Computed properties of Pd4ZnGaP (P4/mmm)

Pd4ZnGaP was modelled from Pd4CuGaP (P4/mmm; itself a constructed crystal) by replacing Cu by Zn.

We optimised the atoms and lattice with plane-wave r2SCAN in our DFT code, keeping the symmetry. For comparison we relaxed it with the hybrid HSE06 (our DFT code), PBEsol (our DFT code) and the machine-learned potential PET-OMat-S.

Computing times, on virtual CPUs of a shared AMD EPYC server
Method | k-points | One run
r2SCAN (our DFT code) | 9×9×5 | 34 s on 1 CPU
r2SCAN (VASP) | 9×9×5 | not given
PBEsol (our DFT code) | 9×9×5 | 26 s on 1 CPU
r2SCAN+D3(BJ) (our DFT code) | 9×9×5 | 24 s on 1 CPU
r2SCAN-L (VASP) | 9×9×5 | not given
HSE06 (our DFT code) | 7×7×4 | 58 s on 2 CPUs
PET-OMat-S | n/a | under 1 s on 1 CPU
One run is the wall time to compute the 7-atom cell from scratch, at fixed geometry with those k-points, plus any analysis of its bands, orbitals and charges, which differs between methods.

The formation energy's elemental references include orthorhombic P. HSE06 tends to make a metal's bands too wide and its moments too large, so a GGA is often nearer to measurement. The density of states is a broadened average over interpolated bands, and can be 20% or more from the value at the Fermi level itself.

The crystal is tetragonal (P4/mmm). Its primitive cell in extended XYZ format, in Å:
7
Lattice="4.0272 0 0 0 4.0272 0 0 0 6.362" pbc="T T T"
P 0 0 3.181
Zn 0 0 0
Ga 2.014 2.014 0
Pd 0 2.014 1.754
Pd 0 2.014 4.608
Pd 2.014 0 1.754
Pd 2.014 0 4.608

Property | r2SCAN | HSE06 | PBEsol | PET-OMat-S
Formation energy (eV/atom) | −0.500 | −0.627 | −0.519 | −0.493
Volume per atom (Å³) | 14.74 | 14.71 | 14.44 | 15.12
Bulk modulus (GPa) | n/a | n/a | 171 | 142
Density of states at E_F (states/eV per atom) | 0.54 | 0.47 | 0.55 | n/a
Shear modulus (GPa) | n/a | n/a | 35 | 43
Debye temperature from elasticity (K) | n/a | n/a | 264 | 290
Highest phonon at Γ (cm⁻¹) | n/a | n/a | 308 | 294

It has no band gap in r2SCAN. It has none in HSE06 either.

At 0 K, HSE06 finds no imaginary vibration at the zone centre.